Relaxed structures from a DFT study of an adlayer of CH3C on Si-terminated PtSi(011) (axes b < a < c)

They can include metastable forms and reference structures, such as a clean host or a free molecule. Learned potentials proposed many of the starting structures, and made any amorphous part.

A slab (C8H12Pt48Si48), relaxed in rev-vdW-DF2 with the first 48 atoms held:
116
Lattice="13.2958 0 0 -5.9615 11.8844 0 0 0 25" pbc="T T F"
Si 6.135 1.099 6
Si 12.101 1.52 6
Si 1.321 4.07 6
Si 7.286 4.491 6
Si -3.494 7.041 6
Si 2.472 7.462 6
Si 4.988 10.012 6
Si -2.342 10.433 6
Pt 3.877 0.831 6.859
Pt 8.06 2.352 6.859
Pt -0.938 3.802 6.859
Pt 3.245 5.323 6.859
Pt 7.544 6.773 6.859
Pt -1.569 8.294 6.859
Pt 2.729 9.744 6.859
Pt 6.912 11.265 6.859
Pt 10.164 0.376 7.21
Pt 1.167 1.826 7.21
Pt 5.35 3.347 7.21
Pt 9.648 4.797 7.21
Pt 0.535 6.318 7.21
Pt 4.834 7.768 7.21
Pt -4.279 9.289 7.21
Pt 0.019 10.739 7.21
Si 7.906 0.108 8.069
Si 10.422 2.658 8.069
Si 3.091 3.079 8.069
Si 5.607 5.629 8.069
Si -1.723 6.051 8.069
Si 0.793 8.601 8.069
Si 6.758 9.022 8.069
Si -4.021 11.572 8.069
Si 4.608 0.151 9.099
Si 7.124 2.701 9.099
Si -0.206 3.122 9.099
Si 2.31 5.672 9.099
Si 8.275 6.093 9.099
Si -2.505 8.643 9.099
Si 3.461 9.065 9.099
Si 5.977 11.615 9.099
Pt 0.567 0.984 9.958
Pt 4.866 2.433 9.958
Pt 9.049 3.955 9.958
Pt 0.051 5.405 9.958
Pt 4.234 6.926 9.958
Pt 8.533 8.376 9.958
Pt -0.58 9.897 9.958
Pt 3.719 11.347 9.958
Pt 6.935 0.431 10.209
Pt 11.183 2.017 10.24
Pt -2.693 6.373 10.209
Pt 1.554 7.959 10.24
Pt 2.118 3.386 10.3
Pt 6.398 4.936 10.257
Pt 5.785 9.328 10.3
Pt -3.231 10.879 10.257
Si 8.847 1.715 11.016
Si 4.138 4.629 11.034
Si -0.782 7.657 11.016
Si 7.805 10.571 11.034
Si 2.856 1.271 11.195
Si -1.99 4.261 11.234
Si 6.523 7.213 11.194
Si 1.677 10.203 11.234
Si -0.501 1.185 12.244
Si 3.166 7.127 12.244
Si 5.606 1.742 12.3
Si 0.555 4.331 12.305
Si 9.273 7.685 12.3
Si 4.222 10.273 12.305
Si 8.244 4.264 12.391
Si -1.384 10.206 12.391
Pt 10.441 0.756 12.641
Pt 0.812 6.699 12.641
Pt 5.936 4.066 12.925
Pt -3.693 10.008 12.925
Pt 2.869 4.769 12.999
Pt 10.1 5.566 12.993
Pt 6.536 10.711 12.999
Pt 0.472 11.508 12.993
Pt 7.952 2.015 13.167
Pt -1.677 7.958 13.167
Pt 3.698 0.645 13.338
Pt 1.391 2.2 13.27
Pt 7.365 6.587 13.337
Pt 5.059 8.143 13.27
Pt -1.383 3.37 13.445
Pt 2.284 9.312 13.445
Si -1.011 5.751 14.129
Si 4.815 5.803 14.149
Si -4.814 11.745 14.149
Si 2.656 11.693 14.129
Si 3.889 2.983 14.189
Si 7.556 8.925 14.189
Si 10.097 2.117 14.562
Si 0.468 8.059 14.563
C 5.122 4.134 15.07
C -4.507 10.076 15.071
C 9.034 0.963 15.531
C -0.595 6.905 15.532
H 6.484 2.822 16.102
H -3.146 8.763 16.103
C 6.066 3.838 16.198
H 6.91 4.547 16.223
C -3.564 9.779 16.199
H -2.72 10.488 16.226
C 8.553 0.971 16.947
C -1.078 6.912 16.947
H 7.509 0.627 17.033
H -2.123 6.572 17.031
H 5.539 3.895 17.166
H -4.092 9.836 17.167
H 8.625 1.967 17.411
H -1.001 7.907 17.413
H 9.166 0.282 17.555
H -0.467 6.219 17.554

A slab (C12H18Pt48Si48), relaxed in rev-vdW-DF2 with the first 48 atoms held:
126
Lattice="13.2958 0 0 -5.9615 11.8844 0 0 0 25" pbc="T T F"
Si 6.135 1.099 6
Si 12.101 1.52 6
Si 1.321 4.07 6
Si 7.286 4.491 6
Si -3.494 7.041 6
Si 2.472 7.462 6
Si 4.988 10.012 6
Si -2.342 10.433 6
Pt 3.877 0.831 6.859
Pt 8.06 2.352 6.859
Pt -0.938 3.802 6.859
Pt 3.245 5.323 6.859
Pt 7.544 6.773 6.859
Pt -1.569 8.294 6.859
Pt 2.729 9.744 6.859
Pt 6.912 11.265 6.859
Pt 10.164 0.376 7.21
Pt 1.167 1.826 7.21
Pt 5.35 3.347 7.21
Pt 9.648 4.797 7.21
Pt 0.535 6.318 7.21
Pt 4.834 7.768 7.21
Pt -4.279 9.289 7.21
Pt 0.019 10.739 7.21
Si 7.906 0.108 8.069
Si 10.422 2.658 8.069
Si 3.091 3.079 8.069
Si 5.607 5.629 8.069
Si -1.723 6.051 8.069
Si 0.793 8.601 8.069
Si 6.758 9.022 8.069
Si -4.021 11.572 8.069
Si 4.608 0.151 9.099
Si 7.124 2.701 9.099
Si -0.206 3.122 9.099
Si 2.31 5.672 9.099
Si 8.275 6.093 9.099
Si -2.505 8.643 9.099
Si 3.461 9.065 9.099
Si 5.977 11.615 9.099
Pt 0.567 0.984 9.958
Pt 4.866 2.433 9.958
Pt 9.049 3.955 9.958
Pt 0.051 5.405 9.958
Pt 4.234 6.926 9.958
Pt 8.533 8.376 9.958
Pt -0.58 9.897 9.958
Pt 3.719 11.347 9.958
Pt 11.21 1.98 10.217
Pt 6.347 4.944 10.247
Pt 5.8 9.395 10.234
Pt -3.23 10.907 10.211
Pt 6.951 0.447 10.331
Pt 2.12 3.395 10.313
Pt -2.701 6.394 10.326
Pt 1.544 7.903 10.299
Si 8.942 1.678 11.043
Si -0.7 7.61 11.036
Si 7.789 10.599 11.009
Si -1.955 4.256 11.135
Si 4.095 4.607 11.097
Si 6.586 7.222 11.094
Si 2.851 1.262 11.245
Si 1.695 10.191 11.287
Si 3.137 7.171 12.231
Si -0.356 1.137 12.328
Si 5.389 1.593 12.258
Si 8.002 4.128 12.278
Si 0.743 4.527 12.284
Si -1.604 10.054 12.261
Si 4.229 10.543 12.265
Si 9.083 7.546 12.377
Pt -3.902 9.875 12.728
Pt 10.588 0.994 12.83
Pt 5.09 8.315 12.777
Pt 7.663 1.821 13.039
Pt 5.664 3.97 12.986
Pt 0.971 6.883 12.99
Pt -1.916 7.675 13.041
Pt 6.577 10.715 12.976
Pt 0.188 11.276 13.082
Pt 1.491 2.344 13.214
Pt 9.912 5.195 13.247
Pt 7.267 6.361 13.244
Pt -1.195 3.43 13.266
Pt 3.025 4.845 13.251
Pt 3.486 0.479 13.46
Pt 2.349 9.644 13.571
Si 4.941 6.167 14.042
Si 9.777 2.858 14.129
Si 3.906 2.765 14.209
Si -1.077 5.681 14.168
Si 8.886 0.13 14.323
Si -4.953 10.921 14.517
Si -0.225 8.29 14.559
C 1.752 0.729 14.742
Si 6.576 8.315 14.694
C 0.575 9.935 14.737
C 8.602 1.817 15.181
C 0.206 6.585 15.185
C 5.779 6.868 15.535
C 7.17 9.886 15.489
H 1.532 5.079 15.991
C 0.578 10.571 16.112
C 1.848 1.246 16.167
H 7.479 3.33 16.227
C 1.166 6.093 16.225
H 1.211 11.47 16.162
H 2.519 2.115 16.274
C 7.755 2.268 16.334
H 2.04 6.757 16.319
H 6.816 1.696 16.414
H -0.446 10.867 16.405
H 0.849 1.549 16.527
H 5.343 10.045 16.689
C 6.399 10.366 16.706
H 6.404 11.465 16.787
H 2.222 0.461 16.85
H 5.815 5.206 16.931
C 5.941 6.301 16.911
H 0.958 9.87 16.877
H 0.664 6.05 17.208
H 8.302 2.158 17.288
H 6.922 6.544 17.348
H 5.175 6.728 17.585
H 6.843 9.962 17.634

A slab (C12H18Pt48Si48), relaxed in rev-vdW-DF2 with the first 48 atoms held:
126
Lattice="13.2958 0 0 -5.9615 11.8844 0 0 0 25" pbc="T T F"
Si 6.135 1.099 6
Si 12.101 1.52 6
Si 1.321 4.07 6
Si 7.286 4.491 6
Si -3.494 7.041 6
Si 2.472 7.462 6
Si 4.988 10.012 6
Si -2.342 10.433 6
Pt 3.877 0.831 6.859
Pt 8.06 2.352 6.859
Pt -0.938 3.802 6.859
Pt 3.245 5.323 6.859
Pt 7.544 6.773 6.859
Pt -1.569 8.294 6.859
Pt 2.729 9.744 6.859
Pt 6.912 11.265 6.859
Pt 10.164 0.376 7.21
Pt 1.167 1.826 7.21
Pt 5.35 3.347 7.21
Pt 9.648 4.797 7.21
Pt 0.535 6.318 7.21
Pt 4.834 7.768 7.21
Pt -4.279 9.289 7.21
Pt 0.019 10.739 7.21
Si 7.906 0.108 8.069
Si 10.422 2.658 8.069
Si 3.091 3.079 8.069
Si 5.607 5.629 8.069
Si -1.723 6.051 8.069
Si 0.793 8.601 8.069
Si 6.758 9.022 8.069
Si -4.021 11.572 8.069
Si 4.608 0.151 9.099
Si 7.124 2.701 9.099
Si -0.206 3.122 9.099
Si 2.31 5.672 9.099
Si 8.275 6.093 9.099
Si -2.505 8.643 9.099
Si 3.461 9.065 9.099
Si 5.977 11.615 9.099
Pt 0.567 0.984 9.958
Pt 4.866 2.433 9.958
Pt 9.049 3.955 9.958
Pt 0.051 5.405 9.958
Pt 4.234 6.926 9.958
Pt 8.533 8.376 9.958
Pt -0.58 9.897 9.958
Pt 3.719 11.347 9.958
Pt 6.393 4.926 10.245
Pt -2.677 6.391 10.241
Pt 6.939 0.441 10.327
Pt 11.18 1.976 10.26
Pt 2.125 3.394 10.307
Pt 1.553 7.913 10.281
Pt 5.786 9.362 10.34
Pt -3.241 10.889 10.299
Si 4.131 4.636 11.018
Si -0.71 7.632 11.005
Si 7.804 10.598 11.013
Si 8.92 1.683 11.07
Si 6.507 7.219 11.119
Si -2.002 4.255 11.206
Si 1.713 10.19 11.228
Si 2.896 1.276 11.268
Si 9.133 7.618 12.245
Si -0.366 1.187 12.273
Si 5.507 1.643 12.302
Si 8.184 4.19 12.332
Si 0.556 4.514 12.274
Si 3.199 7.201 12.259
Si -1.525 10.209 12.3
Si 4.294 10.427 12.264
Pt 10.653 0.91 12.831
Pt 5.888 4 12.876
Pt 0.922 6.893 12.876
Pt -3.79 9.946 12.949
Pt 2.92 4.859 12.998
Pt 9.978 5.516 13.021
Pt -1.835 7.884 13.032
Pt 6.609 10.678 13.022
Pt 1.462 2.398 13.119
Pt 0.338 11.367 13.143
Pt 7.873 1.918 13.163
Pt 7.221 6.479 13.262
Pt -1.38 3.47 13.397
Pt 5.027 8.249 13.351
Pt 3.597 0.676 13.538
Pt 2.396 9.487 13.476
Si -1.124 5.772 14.129
Si 4.866 5.829 14.147
Si 3.96 3.05 14.177
Si 7.422 8.709 14.156
Si 2.78 11.79 14.151
Si 9.884 2.48 14.539
Si -0.076 8.337 14.528
Si -4.97 11.295 14.538
C 1.802 1.043 14.753
C 0.699 9.964 14.79
C 5.133 4.198 15.104
C 0.206 6.598 15.147
C 10.041 0.72 15.191
C -4.56 9.584 15.158
H 1.44 4.988 15.895
H -3.256 8.058 15.963
H 5.269 10.969 15.964
C 1.87 1.64 16.146
C 10.97 0.129 16.201
H 2.54 2.517 16.208
H 6.466 2.866 16.162
C 6.083 3.898 16.226
H 6.95 4.58 16.223
C 1.159 6.024 16.15
H 2.085 6.619 16.223
C -3.609 9.076 16.198
C 0.781 10.56 16.182
H 11.905 0.711 16.291
H -2.726 9.73 16.297
H 1.451 11.436 16.252
H 0.872 1.978 16.478
H -0.216 10.904 16.511
H 2.238 0.901 16.882
H 1.144 9.817 16.914
H 0.689 6.006 17.15
H 10.482 0.129 17.192
H 5.567 4.005 17.196
H -4.111 9.036 17.18

A slab (C12H18Pt48Si48), relaxed in rev-vdW-DF2 with the first 48 atoms held:
126
Lattice="13.2958 0 0 -5.9615 11.8844 0 0 0 25" pbc="T T F"
Si 6.135 1.099 6
Si 12.101 1.52 6
Si 1.321 4.07 6
Si 7.286 4.491 6
Si -3.494 7.041 6
Si 2.472 7.462 6
Si 4.988 10.012 6
Si -2.342 10.433 6
Pt 3.877 0.831 6.859
Pt 8.06 2.352 6.859
Pt -0.938 3.802 6.859
Pt 3.245 5.323 6.859
Pt 7.544 6.773 6.859
Pt -1.569 8.294 6.859
Pt 2.729 9.744 6.859
Pt 6.912 11.265 6.859
Pt 10.164 0.376 7.21
Pt 1.167 1.826 7.21
Pt 5.35 3.347 7.21
Pt 9.648 4.797 7.21
Pt 0.535 6.318 7.21
Pt 4.834 7.768 7.21
Pt -4.279 9.289 7.21
Pt 0.019 10.739 7.21
Si 7.906 0.108 8.069
Si 10.422 2.658 8.069
Si 3.091 3.079 8.069
Si 5.607 5.629 8.069
Si -1.723 6.051 8.069
Si 0.793 8.601 8.069
Si 6.758 9.022 8.069
Si -4.021 11.572 8.069
Si 4.608 0.151 9.099
Si 7.124 2.701 9.099
Si -0.206 3.122 9.099
Si 2.31 5.672 9.099
Si 8.275 6.093 9.099
Si -2.505 8.643 9.099
Si 3.461 9.065 9.099
Si 5.977 11.615 9.099
Pt 0.567 0.984 9.958
Pt 4.866 2.433 9.958
Pt 9.049 3.955 9.958
Pt 0.051 5.405 9.958
Pt 4.234 6.926 9.958
Pt 8.533 8.376 9.958
Pt -0.58 9.897 9.958
Pt 3.719 11.347 9.958
Pt 11.155 1.971 10.249
Pt 6.343 4.926 10.245
Pt -2.684 6.444 10.226
Pt 5.811 9.404 10.226
Pt -3.228 10.905 10.204
Pt 6.936 0.447 10.311
Pt 2.13 3.397 10.318
Pt 1.543 7.889 10.292
Si 7.781 10.615 11.036
Si 8.906 1.65 11.146
Si -1.909 4.271 11.079
Si 4.104 4.598 11.108
Si 6.565 7.229 11.064
Si -0.686 7.595 11.055
Si 2.887 1.258 11.23
Si 1.688 10.189 11.23
Si 3.099 7.152 12.237
Si -0.42 1.136 12.322
Si 5.53 1.605 12.314
Si 7.986 4.185 12.265
Si 0.746 4.487 12.297
Si -1.556 10.118 12.296
Si 4.213 10.581 12.259
Si 9.017 7.657 12.372
Pt -3.892 9.943 12.743
Pt 9.952 5.384 12.819
Pt 5.053 8.333 12.756
Pt 10.481 1.031 13.021
Pt 5.707 3.955 13.033
Pt 0.922 6.791 12.961
Pt -1.941 7.782 12.984
Pt 6.532 10.753 13.01
Pt 1.546 2.303 13.139
Pt -1.167 3.341 13.144
Pt 7.207 6.411 13.206
Pt 0.315 11.331 13.16
Pt 7.841 1.972 13.327
Pt 3.057 4.838 13.257
Pt 3.549 0.456 13.437
Pt 2.334 9.408 13.441
Si 9.868 3.294 14.099
Si 4.93 6.187 14.067
Si 3.923 2.745 14.197
Si 2.727 11.719 14.158
Si -1.545 5.477 14.493
Si -0.262 8.195 14.514
Si -4.958 10.969 14.512
C 1.764 0.767 14.713
Si 6.515 8.342 14.686
C 0.628 9.798 14.727
C 0.01 6.428 15.07
C 11.091 3.937 15.366
C 7.094 9.953 15.42
C 5.655 6.971 15.577
H 1.306 4.876 15.867
C 1.891 1.28 16.137
C 0.966 5.897 16.113
H 2.535 2.172 16.23
H 1.864 6.53 16.201
C 0.766 10.288 16.159
H 1.431 11.163 16.256
H 0.892 1.547 16.528
H 5.197 10.207 16.493
H 11.371 2.192 16.628
C 11.536 3.282 16.644
C 6.264 10.477 16.583
H -0.224 10.579 16.554
H 6.313 11.575 16.657
H 2.312 0.509 16.807
H 1.172 9.5 16.819
H -0.693 3.461 16.85
C 5.681 6.517 17.001
H 5.648 5.419 17.09
H 0.476 5.861 17.102
H 10.966 3.69 17.498
H 4.797 6.91 17.537
H 6.57 6.881 17.539
H 6.625 10.061 17.54

A slab (C12H18Pt48Si48), relaxed in rev-vdW-DF2 with the first 48 atoms held:
126
Lattice="13.2958 0 0 -5.9615 11.8844 0 0 0 25" pbc="T T F"
Si 6.135 1.099 6
Si 12.101 1.52 6
Si 1.321 4.07 6
Si 7.286 4.491 6
Si -3.494 7.041 6
Si 2.472 7.462 6
Si 4.988 10.012 6
Si -2.342 10.433 6
Pt 3.877 0.831 6.859
Pt 8.06 2.352 6.859
Pt -0.938 3.802 6.859
Pt 3.245 5.323 6.859
Pt 7.544 6.773 6.859
Pt -1.569 8.294 6.859
Pt 2.729 9.744 6.859
Pt 6.912 11.265 6.859
Pt 10.164 0.376 7.21
Pt 1.167 1.826 7.21
Pt 5.35 3.347 7.21
Pt 9.648 4.797 7.21
Pt 0.535 6.318 7.21
Pt 4.834 7.768 7.21
Pt -4.279 9.289 7.21
Pt 0.019 10.739 7.21
Si 7.906 0.108 8.069
Si 10.422 2.658 8.069
Si 3.091 3.079 8.069
Si 5.607 5.629 8.069
Si -1.723 6.051 8.069
Si 0.793 8.601 8.069
Si 6.758 9.022 8.069
Si -4.021 11.572 8.069
Si 4.608 0.151 9.099
Si 7.124 2.701 9.099
Si -0.206 3.122 9.099
Si 2.31 5.672 9.099
Si 8.275 6.093 9.099
Si -2.505 8.643 9.099
Si 3.461 9.065 9.099
Si 5.977 11.615 9.099
Pt 0.567 0.984 9.958
Pt 4.866 2.433 9.958
Pt 9.049 3.955 9.958
Pt 0.051 5.405 9.958
Pt 4.234 6.926 9.958
Pt 8.533 8.376 9.958
Pt -0.58 9.897 9.958
Pt 3.719 11.347 9.958
Pt 11.21 1.98 10.217
Pt 6.347 4.944 10.247
Pt 5.8 9.395 10.234
Pt -3.23 10.907 10.211
Pt 6.951 0.447 10.331
Pt 2.12 3.395 10.313
Pt -2.701 6.394 10.326
Pt 1.544 7.903 10.299
Si 8.942 1.678 11.043
Si -0.7 7.61 11.036
Si 7.789 10.599 11.009
Si -1.955 4.256 11.135
Si 4.095 4.607 11.097
Si 6.586 7.222 11.093
Si 2.851 1.262 11.245
Si 1.695 10.191 11.287
Si 3.137 7.171 12.231
Si -0.357 1.137 12.328
Si 5.389 1.594 12.258
Si 8.002 4.128 12.278
Si 0.743 4.527 12.284
Si -1.605 10.054 12.261
Si 4.229 10.543 12.265
Si 9.083 7.546 12.377
Pt -3.902 9.875 12.728
Pt 10.588 0.994 12.83
Pt 5.09 8.315 12.777
Pt 7.663 1.821 13.039
Pt 5.664 3.97 12.986
Pt 0.97 6.883 12.99
Pt -1.916 7.675 13.041
Pt 6.577 10.715 12.976
Pt 0.188 11.277 13.082
Pt 1.491 2.344 13.214
Pt 9.912 5.195 13.246
Pt 7.267 6.361 13.243
Pt -1.196 3.43 13.267
Pt 3.025 4.846 13.251
Pt 3.486 0.479 13.46
Pt 2.348 9.645 13.571
Si 4.941 6.168 14.042
Si 9.777 2.859 14.129
Si 3.906 2.765 14.209
Si -1.078 5.682 14.168
Si 8.886 0.131 14.323
Si -4.953 10.921 14.517
Si -0.225 8.291 14.559
C 1.751 0.729 14.742
Si 6.576 8.315 14.693
C 0.574 9.936 14.738
C 8.602 1.818 15.181
C 0.205 6.585 15.185
C 5.778 6.869 15.536
C 7.169 9.886 15.489
H 1.531 5.079 15.992
C 0.575 10.573 16.112
C 1.848 1.246 16.166
H 7.481 3.333 16.228
C 1.164 6.093 16.226
H 1.207 11.473 16.162
H 2.519 2.115 16.274
C 7.756 2.27 16.334
H 2.039 6.758 16.321
H 6.816 1.699 16.414
H -0.449 10.867 16.404
H 0.848 1.551 16.526
H 5.34 10.049 16.684
C 6.397 10.366 16.706
H 6.407 11.464 16.791
H 2.22 0.462 16.851
H 5.805 5.21 16.935
C 5.938 6.304 16.912
H 0.956 9.873 16.877
H 0.662 6.05 17.208
H 8.303 2.16 17.288
H 6.922 6.542 17.346
H 5.176 6.737 17.587
H 6.837 9.956 17.633

A slab (C16H24Pt48Si48), relaxed in rev-vdW-DF2 with the first 48 atoms held:
136
Lattice="13.2958 0 0 -5.9615 11.8844 0 0 0 25" pbc="T T F"
Si 6.135 1.099 6
Si 12.101 1.52 6
Si 1.321 4.07 6
Si 7.286 4.491 6
Si -3.494 7.041 6
Si 2.472 7.462 6
Si 4.988 10.012 6
Si -2.342 10.433 6
Pt 3.877 0.831 6.859
Pt 8.06 2.352 6.859
Pt -0.938 3.802 6.859
Pt 3.245 5.323 6.859
Pt 7.544 6.773 6.859
Pt -1.569 8.294 6.859
Pt 2.729 9.744 6.859
Pt 6.912 11.265 6.859
Pt 10.164 0.376 7.21
Pt 1.167 1.826 7.21
Pt 5.35 3.347 7.21
Pt 9.648 4.797 7.21
Pt 0.535 6.318 7.21
Pt 4.834 7.768 7.21
Pt -4.279 9.289 7.21
Pt 0.019 10.739 7.21
Si 7.906 0.108 8.069
Si 10.422 2.658 8.069
Si 3.091 3.079 8.069
Si 5.607 5.629 8.069
Si -1.723 6.051 8.069
Si 0.793 8.601 8.069
Si 6.758 9.022 8.069
Si -4.021 11.572 8.069
Si 4.608 0.151 9.099
Si 7.124 2.701 9.099
Si -0.206 3.122 9.099
Si 2.31 5.672 9.099
Si 8.275 6.093 9.099
Si -2.505 8.643 9.099
Si 3.461 9.065 9.099
Si 5.977 11.615 9.099
Pt 0.567 0.984 9.958
Pt 4.866 2.433 9.958
Pt 9.049 3.955 9.958
Pt 0.051 5.405 9.958
Pt 4.234 6.926 9.958
Pt 8.533 8.376 9.958
Pt -0.58 9.897 9.958
Pt 3.719 11.347 9.958
Pt 11.206 1.979 10.207
Pt 2.139 3.397 10.213
Pt 5.788 9.392 10.192
Pt -3.264 10.917 10.217
Pt 6.95 0.428 10.334
Pt 6.358 4.965 10.252
Pt -2.694 6.406 10.299
Pt 1.573 7.901 10.309
Si 4.042 4.683 11.035
Si 8.95 1.678 11.083
Si -1.929 4.25 11.097
Si 6.561 7.239 11.109
Si -0.678 7.603 11.063
Si 7.702 10.637 11.077
Si 2.894 1.246 11.23
Si 1.72 10.174 11.29
Si 5.326 1.391 12.298
Si 7.947 4.006 12.261
Si 0.687 4.602 12.262
Si -1.62 9.978 12.267
Si 4.308 10.597 12.287
Si -0.295 1.113 12.432
Si 3.164 7.261 12.409
Si 8.991 7.395 12.405
Pt -3.949 9.697 12.601
Pt 5.122 8.422 12.732
Pt 10.596 0.997 12.824
Pt 5.563 3.778 12.754
Pt 1.582 2.481 12.921
Pt 7.621 1.722 13.027
Pt 9.885 5.146 12.973
Pt 0.925 6.871 12.975
Pt -1.955 7.597 13.024
Pt -1.16 3.373 13.149
Pt 3.023 4.969 13.146
Pt 0.23 11.133 13.109
Pt 7.099 6.253 13.197
Pt 6.72 10.787 13.214
Pt 2.428 9.554 13.541
Pt 3.353 0.387 13.557
Si 3.725 2.726 14.123
Si 8.921 0.197 14.359
Si 10.024 3.108 14.433
Si -1.432 5.447 14.548
Si -0.317 8.174 14.569
Si 4.937 5.128 14.702
Si 6.273 7.949 14.704
C 0.605 9.775 14.71
Si -4.749 10.253 14.691
C 8.63 1.952 15.066
C 0.102 6.441 15.098
C -3.641 11.627 15.185
C 6.993 9.529 15.371
C -1.916 3.88 15.464
C 4.085 3.767 15.599
C 5.874 6.427 15.613
H 1.492 4.969 15.869
H 7.29 3.373 15.991
C 1.103 5.968 16.121
C 0.659 10.385 16.1
H 1.271 11.301 16.134
C 7.737 2.387 16.202
H 1.968 6.65 16.193
H 6.904 1.682 16.361
H 5.18 10.182 16.406
C 2.374 0.404 16.526
H 1.659 1.252 16.534
H -0.357 10.644 16.453
C 6.272 10.142 16.566
H 11.865 2.166 16.71
C -1.262 3.256 16.671
H -0.174 3.427 16.703
H 3.365 0.82 16.76
H 1.097 9.68 16.83
H 6.606 11.173 16.764
C 3.695 3.7 17.043
C 6.482 6.112 16.969
H 8.303 2.473 17.148
H 0.632 5.904 17.118
H 7.486 6.552 17.087
H 2.694 3.268 17.201
H 6.568 5.033 17.167
H -3.89 11.614 17.345
H 3.713 4.694 17.519
H 6.443 9.549 17.482
H 4.406 3.064 17.603
H -1.686 3.686 17.597
H 5.846 6.534 17.768

A slab (C16H24Pt48Si48), relaxed in rev-vdW-DF2 with the first 48 atoms held:
136
Lattice="13.2958 0 0 -5.9615 11.8844 0 0 0 25" pbc="T T F"
Si 6.135 1.099 6
Si 12.101 1.52 6
Si 1.321 4.07 6
Si 7.286 4.491 6
Si -3.494 7.041 6
Si 2.472 7.462 6
Si 4.988 10.012 6
Si -2.342 10.433 6
Pt 3.877 0.831 6.859
Pt 8.06 2.352 6.859
Pt -0.938 3.802 6.859
Pt 3.245 5.323 6.859
Pt 7.544 6.773 6.859
Pt -1.569 8.294 6.859
Pt 2.729 9.744 6.859
Pt 6.912 11.265 6.859
Pt 10.164 0.376 7.21
Pt 1.167 1.826 7.21
Pt 5.35 3.347 7.21
Pt 9.648 4.797 7.21
Pt 0.535 6.318 7.21
Pt 4.834 7.768 7.21
Pt -4.279 9.289 7.21
Pt 0.019 10.739 7.21
Si 7.906 0.108 8.069
Si 10.422 2.658 8.069
Si 3.091 3.079 8.069
Si 5.607 5.629 8.069
Si -1.723 6.051 8.069
Si 0.793 8.601 8.069
Si 6.758 9.022 8.069
Si -4.021 11.572 8.069
Si 4.608 0.151 9.099
Si 7.124 2.701 9.099
Si -0.206 3.122 9.099
Si 2.31 5.672 9.099
Si 8.275 6.093 9.099
Si -2.505 8.643 9.099
Si 3.461 9.065 9.099
Si 5.977 11.615 9.099
Pt 0.567 0.984 9.958
Pt 4.866 2.433 9.958
Pt 9.049 3.955 9.958
Pt 0.051 5.405 9.958
Pt 4.234 6.926 9.958
Pt 8.533 8.376 9.958
Pt -0.58 9.897 9.958
Pt 3.719 11.347 9.958
Pt 6.935 0.48 10.267
Pt 11.155 1.952 10.337
Pt 2.12 3.451 10.267
Pt 6.341 4.923 10.338
Pt -2.694 6.422 10.267
Pt 1.527 7.895 10.337
Pt 5.788 9.393 10.267
Pt -3.288 10.866 10.338
Si 2.885 1.325 11.021
Si -1.93 4.296 11.021
Si 6.552 7.267 11.02
Si 1.738 10.239 11.021
Si 8.899 1.644 11.21
Si 4.084 4.616 11.21
Si -0.73 7.587 11.21
Si 7.751 10.558 11.21
Si -0.443 1.106 12.251
Si 5.51 1.689 12.277
Si 8.039 4.077 12.251
Si 0.694 4.66 12.277
Si 3.224 7.048 12.251
Si 9.177 7.631 12.277
Si -1.59 10.019 12.252
Si 4.362 10.603 12.277
Pt 1.493 2.529 12.892
Pt 9.975 5.5 12.892
Pt 5.16 8.471 12.892
Pt 0.346 11.442 12.892
Pt 3.553 0.358 13.042
Pt -1.261 3.329 13.043
Pt 7.221 6.3 13.042
Pt 2.406 9.271 13.043
Pt 10.571 0.896 13.111
Pt 5.756 3.867 13.11
Pt 0.942 6.838 13.111
Pt -3.872 9.809 13.111
Pt 7.983 1.921 13.457
Pt 3.169 4.892 13.458
Pt -1.645 7.863 13.457
Pt 6.836 10.835 13.458
Si 1.37 0.277 14.108
Si 9.852 3.248 14.108
Si 5.037 6.22 14.108
Si 0.223 9.19 14.108
Si 3.257 2.188 14.509
Si -1.558 5.159 14.51
Si 6.924 8.129 14.509
Si 2.109 11.101 14.51
C 9.201 0.611 14.766
C 4.387 3.583 14.765
C -0.427 6.554 14.766
C 8.054 9.525 14.765
C 1.601 1.747 15.207
C 10.083 4.717 15.208
C 5.268 7.688 15.207
C 0.454 10.658 15.208
H -0.349 2.187 16.026
H 8.132 5.155 16.025
H 3.318 8.129 16.025
H -1.497 11.097 16.026
C 9.723 0.92 16.156
H 10.183 1.921 16.249
C 0.718 2.359 16.247
C 4.911 3.892 16.155
H 5.369 4.893 16.247
C 9.198 5.328 16.248
C 0.095 6.863 16.156
H 0.555 7.862 16.248
C 4.385 8.3 16.248
C -4.719 9.834 16.155
H -4.261 10.835 16.248
C -0.43 11.269 16.249
H 5.693 0.472 16.336
H 0.881 3.447 16.332
H 9.361 6.415 16.335
H 4.548 9.388 16.334
H 10.504 0.191 16.439
H 5.694 3.164 16.437
H 0.875 6.132 16.44
H -3.937 9.106 16.438
H 8.918 0.862 16.909
H 4.106 3.832 16.909
H -0.711 6.806 16.909
H 7.771 9.774 16.909
H 0.929 1.913 17.236
H 9.408 4.88 17.237
H 4.594 7.852 17.236
H -0.221 10.821 17.237
